Relaxed structures from a DFT study of one CH4 molecule in amorphous SiO2 with one OH group to six Si (modelled as Si36O75H6)

They can include metastable forms, forms that only their symmetry keeps from distorting, and reference structures, such as a clean host or a free molecule. Many lattices were held, and may come from another functional. Learned potentials proposed many of the starting structures, and made any amorphous part.

A cell of the film (6 H, 75 O and 36 Si atoms), relaxed in r2SCAN+rVV10:
117
Lattice="12.1212 -0.1404 -0.359 -0.1419 11.7578 -0.3131 -0.3611 -0.3112 11.8695" pbc="T T T"
O 7.968 0.91 -0.168
O 9.285 9.684 -0.215
O 0.424 0.103 0.065
Si 7.583 4.434 0.088
Si 1.951 0.614 0.196
O 10.491 1.522 0.198
O 7.961 5.962 0.448
O 8.696 3.372 0.567
Si 8.991 1.784 0.729
O 1.831 2.144 0.69
Si 2.197 3.708 0.691
O 6.165 4.04 0.71
O 2.55 11.383 0.94
O 3.548 7.364 1.128
O 3.674 3.796 1.294
Si 9.724 9.346 1.302
O 11.337 9.34 1.386
O 1.209 4.638 1.575
O 9.297 7.846 1.715
Si 8.008 6.884 1.792
Si 5.106 4.131 1.899
O 6.742 7.912 1.906
O 0.383 7.107 2.213
O 8.901 1.315 2.267
O 9.072 10.445 2.278
O 5.053 5.621 2.499
Si 2.104 10.957 2.453
Si 3.943 6.799 2.594
O 1.63 9.41 2.607
Si 1.121 5.765 2.739
Si 0.205 8.639 2.704
O 5.755 10.226 2.92
O 5.574 3.049 2.978
O 8.103 5.823 3.009
O 1.018 0.177 3.129
Si 6.084 8.666 3.184
Si 9.28 0.137 3.326
O 2.6 6.198 3.265
O 4.656 7.94 3.491
O 3.325 11.149 3.467
O 11.686 8.495 3.837
O 10.786 0.329 3.887
H 7.942 6.056 3.931
O 0.277 5.158 3.971
Si 4.844 11.086 3.964
O 0.344 2.528 4.076
O 3.367 2.341 4.167
O 5.609 0.83 4.286
Si 0.2 0.933 4.28
Si 4.985 2.329 4.28
O 7.127 8.588 4.417
H 7.407 0.562 4.491
O 8.293 0.174 4.595
Si 0.162 3.883 4.937
H 2.865 2.273 4.991
O 10.817 3.679 5.275
Si 11.155 8.672 5.344
O 9.561 9.02 5.403
O 4.846 10.454 5.448
O 5.512 3.098 5.586
O 0.867 0.55 5.711
Si 8.029 8.609 5.744
H 5.672 10.329 5.94
O 1.313 3.996 6.075
O 11.421 7.31 6.177
O 7.99 7.074 6.268
O -0.102 9.98 6.392
Si 0.416 11.458 6.739
Si 10.37 3.981 6.798
O 8.913 4.678 6.855
O 7.327 9.591 6.858
Si 4.885 3.615 6.972
O 4.757 5.224 7.032
O 3.4 2.931 7.138
O 11.493 4.992 7.418
O 11.503 0.28 7.541
Si 1.933 3.552 7.499
H 5.479 5.711 7.468
Si 8.462 6.117 7.479
Si 11.308 6.584 7.62
O 1.771 11.453 7.63
O 10.397 2.651 7.704
O 5.887 3.083 8.129
Si 11.61 1.73 8.247
O 0.933 2.492 8.209
O 9.785 6.76 8.181
O 7.192 5.98 8.462
Si 7.215 9.749 8.485
O 2.21 4.731 8.571
O 7.062 11.315 8.939
O 0.271 7.272 9.023
O 3.576 10.157 8.992
O 5.9 8.986 9.075
O 8.556 9.072 9.089
Si 2.132 10.855 9.084
H 7.21 5.34 9.201
O 0.97 9.783 9.41
Si 5.668 3.1 9.72
O 11.465 1.547 9.841
O 9.921 11.073 9.881
O 4.256 3.809 10.044
Si 2.881 4.672 10.041
Si 4.714 9.611 10.005
Si 0.383 8.464 10.113
O 5.701 1.578 10.245
O 10.993 8.636 10.234
Si 9.635 9.513 10.211
O 6.928 3.969 10.347
O 3.206 6.171 10.52
O 2.298 0.201 10.601
Si 6.513 0.225 10.586
O 5.345 10.859 10.841
Si 10.949 0.451 10.914
O 1.83 3.966 11.048
O 4.052 8.564 11.03
O 1.425 7.999 11.27
Si 2.955 7.456 11.46

A cell of the film with one added CH4 (1 C, 10 H, 75 O and 36 Si atoms), relaxed in r2SCAN+rVV10:
122
Lattice="11.6697 0.0801 -0.1627 0.0801 11.7104 -0.3259 -0.1618 -0.3244 12.2447" pbc="T T T"
O 9.523 11.693 -0.385
O 7.974 6.927 -0.202
O 1.961 2.79 -0.009
Si 1.945 4.389 0.171
O 1.561 8.627 0.178
Si 1.696 1.231 0.275
O 0.126 0.978 0.387
Si 5.369 2.555 0.466
O 9.628 2.556 0.476
O 4.869 1.024 0.726
O 6.967 2.634 0.655
Si 10.292 1.082 0.78
Si 8.29 7.08 1.368
O 4.633 3.5 1.535
O 2.416 0.742 1.643
O 2.263 4.727 1.72
O 9.704 6.324 1.68
Si 1.273 8.642 1.776
O 4.353 10.601 1.84
Si 3.98 0.451 1.974
O 8.472 8.592 1.965
O 0.548 7.226 2.136
O 0.302 9.893 2.102
O 7.045 6.392 2.168
O 10.284 0.834 2.372
Si 3.689 4.462 2.429
O 4.455 5.85 2.581
O 5.278 8.312 2.65
O 2.659 8.755 2.608
Si 10.904 6.741 2.713
Si 4.113 9.395 2.893
H 0.425 10.457 2.88
Si 5.692 6.783 2.967
O 4.353 1.22 3.324
Si 9.013 8.822 3.493
O 11.247 5.424 3.564
O 10.342 7.914 3.691
O 3.396 3.697 3.811
Si 10.701 1.292 3.86
O 11.065 2.865 3.876
H 2.226 6.611 3.921
O 9.299 10.35 3.878
Si 3.854 2.279 4.424
O 4.219 9.94 4.422
O 0.373 0.373 4.473
O 7.91 8.291 4.532
Si 10.72 4.283 4.558
O 5.941 6.581 4.557
O 7.051 -0.057 4.902
O 9.51 1.045 4.926
O 9.121 4.384 4.898
Si 8.683 11.438 4.923
C 2.296 6.648 5.006
O 2.596 1.677 5.221
O 5.152 2.517 5.329
H 3.311 6.938 5.292
H 2.072 5.665 5.418
H 1.586 7.384 5.393
H 6.347 0.095 5.546
Si 7.02 7.367 5.477
Si 1.454 0.639 5.67
O 2.22 10.94 5.766
Si 3.758 10.416 5.895
O 11.488 4.443 5.978
Si 8.325 4.729 6.278
O 7.892 6.277 6.274
O 7.071 3.769 6.54
O 6.305 8.338 6.521
O 8.882 10.997 6.477
O 4.599 -0.036 6.74
Si 5.541 3.297 6.674
O 4.527 4.554 6.826
O 0.692 1.323 6.902
O 3.933 9.24 6.995
O 9.352 4.575 7.53
Si 10.977 4.597 7.51
Si 5.159 8.378 7.645
O 11.113 10.295 7.685
Si 9.806 11.251 7.779
O 5.389 2.221 7.878
O 1.085 8.114 7.918
Si 3.969 5.462 8.043
O 2.372 5.71 7.986
O 4.66 6.906 8.033
O 10.162 1.106 8.107
Si 4.777 0.76 8.171
O 11.473 5.964 8.175
Si -0.04 1.688 8.287
O 11.527 3.352 8.362
Si 1.207 6.641 8.602
Si 0.64 9.488 8.659
O 1.927 10.465 8.715
O 3.353 0.883 8.936
O 5.822 9.033 8.951
O 5.789 -0.064 9.106
H 8.165 5.652 9.064
O 9.058 10.962 9.172
O 4.329 4.588 9.339
O 0.806 1.123 9.527
O 7.33 5.791 9.533
Si 2.116 0.192 9.71
Si 5.811 10.386 9.819
O 1.424 6.884 10.191
O 0.172 9.17 10.184
O 7.989 1.393 10.736
O 4.445 10.304 10.658
O 7.091 10.595 10.787
Si 8.326 -0.209 10.872
Si 4.427 4.325 10.907
Si 7.231 5.417 11.1
Si 0.523 7.886 11.125
O 4.78 2.755 11.228
O 2.24 0.091 11.317
H 4.287 10.987 11.323
O 8.079 4.038 11.369
O 10.788 7.288 11.389
O 5.662 5.206 11.49
O 2.995 4.705 11.555
H 10.893 6.396 11.759
Si 8.08 2.521 11.911
H 11.267 4.079 11.855
O 0.322 4.64 11.99

A cell of the film with one added CH4 (1 C, 10 H, 75 O and 36 Si atoms), relaxed in r2SCAN+rVV10:
122
Lattice="11.6697 0.0801 -0.1627 0.0801 11.7104 -0.3259 -0.1618 -0.3244 12.2447" pbc="T T T"
O 9.488 11.699 -0.375
H 11.354 4.384 -0.267
O 7.915 6.932 -0.178
O 1.939 2.783 0.033
O 1.693 8.53 0.149
Si 1.891 4.377 0.226
Si 1.656 1.224 0.292
O 0.079 1.002 0.37
Si 5.302 2.559 0.48
O 9.568 2.56 0.502
O 4.796 1.029 0.739
O 6.902 2.613 0.666
Si 10.254 1.09 0.785
Si 8.262 7.069 1.391
O 4.595 3.511 1.563
O 2.352 0.728 1.671
O 9.691 6.329 1.672
Si 1.329 8.592 1.734
O 2.225 4.718 1.77
O 4.302 10.598 1.843
Si 3.919 0.448 1.992
O 8.437 8.577 2.002
O 0.372 9.877 1.968
O 0.566 7.2 2.097
O 7.028 6.364 2.198
O 10.27 0.806 2.369
Si 3.66 4.471 2.467
O 4.417 5.867 2.619
O 5.29 8.319 2.63
O 2.667 8.703 2.648
Si 10.916 6.742 2.679
H 0.436 10.424 2.763
Si 4.112 9.384 2.898
Si 5.673 6.789 2.982
O 4.308 1.221 3.334
O 11.266 5.428 3.532
Si 9.024 8.801 3.514
O 10.388 7.935 3.651
Si 10.7 1.288 3.846
O 11.044 2.863 3.822
O 3.394 3.712 3.858
O 9.289 10.331 3.903
Si 3.842 2.281 4.449
O 4.242 9.938 4.421
O 0.378 0.38 4.457
Si 10.734 4.283 4.52
O 5.907 6.624 4.577
O 7.982 8.215 4.586
O 7.06 -0.075 4.943
O 9.518 1.042 4.924
O 9.142 4.419 4.873
Si 8.699 11.436 4.944
O 2.589 1.68 5.254
O 5.153 2.492 5.341
Si 7.02 7.341 5.509
H 6.365 0.116 5.585
Si 1.45 0.623 5.665
O 2.219 10.918 5.738
O 11.539 4.408 5.921
Si 3.758 10.406 5.89
Si 8.354 4.687 6.279
O 7.815 6.202 6.314
O 7.141 3.664 6.515
O 6.342 8.351 6.547
O 8.93 11.012 6.498
Si 5.595 3.263 6.678
O 4.578 -0.044 6.765
O 0.68 1.273 6.907
O 4.628 4.549 6.853
O 3.933 9.21 6.969
O 9.422 4.535 7.485
Si 11.039 4.582 7.455
H 9.474 8.345 7.594
Si 5.162 8.376 7.641
O 11.165 10.372 7.737
O 2.422 5.766 7.823
Si 9.835 11.299 7.805
O 5.417 2.205 7.891
O 1.095 8.153 7.865
Si 4.001 5.464 8.026
O 4.71 6.898 8.04
O 10.166 1.16 8.136
O 11.539 5.963 8.089
Si 4.781 0.758 8.189
Si -0.014 1.696 8.293
O -0.052 3.285 8.493
Si 1.26 6.662 8.501
H 9.342 6.897 8.574
C 9.12 7.965 8.555
H 8.054 8.179 8.642
Si 0.695 9.514 8.655
O 1.99 10.482 8.709
O 3.378 0.913 8.982
O 5.783 9.034 8.968
O 5.799 -0.076 9.108
H 7.833 6.337 9.198
O 9.066 11.01 9.184
O 4.236 4.613 9.368
H 9.643 8.439 9.383
O 0.822 1.123 9.535
O 7.144 5.778 9.582
Si 2.137 0.204 9.734
Si 5.8 10.388 9.831
O 1.518 6.868 10.093
O 0.281 9.16 10.19
O 4.444 10.344 10.688
O 7.94 1.401 10.754
O 7.094 10.572 10.781
Si 8.304 -0.193 10.878
Si 4.34 4.33 10.934
Si 7.131 5.418 11.149
Si 0.645 7.844 11.083
O 4.696 2.756 11.245
O 2.214 0.086 11.343
O 10.909 7.245 11.345
O 7.99 4.044 11.405
H 4.333 11.021 11.371
O 2.912 4.712 11.588
O 5.572 5.182 11.566
H 11.011 6.342 11.693
Si 8.018 2.525 11.934
O 0.255 4.608 12.062

A cell of the film with one added CH4 (1 C, 10 H, 75 O and 36 Si atoms), relaxed in r2SCAN+rVV10:
122
Lattice="11.6697 0.0801 -0.1627 0.0801 11.7104 -0.3259 -0.1618 -0.3244 12.2447" pbc="T T T"
O 9.531 11.665 -0.351
H 5.594 8.31 -0.274
H 3.95 8.99 -0.256
O 7.969 6.881 -0.149
O 1.969 2.788 -0.029
Si 1.961 4.391 0.112
H 4.213 7.295 0.237
O 1.474 8.603 0.191
Si 1.677 1.241 0.291
O 0.111 0.99 0.422
Si 5.357 2.559 0.453
O 9.592 2.521 0.558
O 6.951 2.655 0.644
O 4.864 1.027 0.74
Si 10.282 1.064 0.826
Si 8.265 7.044 1.423
O 4.61 3.533 1.493
O 2.405 0.775 1.666
O 2.248 4.786 1.651
O 9.674 6.288 1.756
Si 1.243 8.61 1.796
O 4.309 10.59 1.834
Si 3.963 0.448 1.98
O 8.454 8.565 2
O 0.304 9.878 2.145
O 7.007 6.373 2.216
O 0.516 7.201 2.167
O 10.282 0.79 2.413
Si 3.649 4.475 2.396
O 4.414 5.85 2.649
O 2.65 8.694 2.601
O 5.27 8.314 2.707
Si 10.884 6.722 2.767
Si 4.082 9.383 2.891
H 0.421 10.421 2.937
Si 5.662 6.779 3.021
O 4.364 1.21 3.324
Si 8.997 8.813 3.525
O 11.267 5.428 3.637
O 3.309 3.663 3.74
O 10.328 7.909 3.731
Si 10.694 1.28 3.888
O 11.052 2.854 3.886
O 9.278 10.343 3.906
Si 3.838 2.287 4.393
O 4.152 9.96 4.408
O 0.37 0.373 4.509
Si 10.725 4.263 4.593
O 5.917 6.584 4.612
O 7.892 8.287 4.564
O 9.128 4.384 4.929
O 7.045 -0.044 4.962
O 9.505 1.038 4.959
Si 8.678 11.433 4.959
O 2.615 1.667 5.228
O 5.144 2.593 5.265
Si 7.012 7.365 5.519
H 6.332 0.021 5.612
Si 1.453 0.661 5.695
O 2.196 10.961 5.822
Si 3.732 10.424 5.893
O 11.493 4.384 6.02
Si 8.328 4.728 6.304
O 7.895 6.277 6.305
O 7.068 3.773 6.549
O 8.898 10.992 6.511
Si 5.526 3.331 6.633
O 6.314 8.342 6.571
O 4.6 -0.039 6.713
O 4.532 4.604 6.783
O 0.705 1.394 6.908
O 3.915 9.229 6.968
Si 10.976 4.576 7.541
O 9.353 4.561 7.559
Si 5.134 8.393 7.658
O 11.157 10.313 7.675
O 5.335 2.249 7.822
Si 9.842 11.255 7.795
O 1.088 8.105 7.901
Si 3.971 5.471 8.025
O 2.371 5.712 7.956
Si 4.797 0.767 8.136
O 10.193 1.111 8.124
O 4.644 6.924 8.063
O 11.474 5.951 8.19
Si -0.009 1.694 8.316
O 11.53 3.358 8.444
Si 1.21 6.639 8.59
Si 0.653 9.474 8.662
O 1.958 10.42 8.765
O 5.897 -0.031 9
O 3.398 0.835 8.951
O 5.746 9.079 8.971
H 8.215 5.68 9.081
O 9.125 10.958 9.201
O 4.358 4.567 9.293
O 0.863 1.103 9.519
O 7.384 5.814 9.559
Si 2.162 0.154 9.742
Si 5.844 10.469 9.766
O 1.418 6.874 10.183
O 0.138 9.129 10.166
O 4.472 10.589 10.586
O 8.023 1.381 10.76
H 4.222 7.451 10.778
O 7.115 10.598 10.753
Si 8.367 -0.217 10.889
Si 4.463 4.27 10.856
H -0.031 4.301 11.11
Si 7.275 5.383 11.11
Si 0.48 7.85 11.117
O 4.778 2.692 11.188
O 10.74 7.237 11.342
H 4.455 11.232 11.312
O 2.205 0.07 11.353
O 8.141 4.016 11.361
O 3.034 4.658 11.493
O 5.713 5.104 11.461
H 10.82 6.401 11.829
C 4.374 7.768 11.812
Si 8.096 2.511 11.936
O 0.354 4.658 11.923
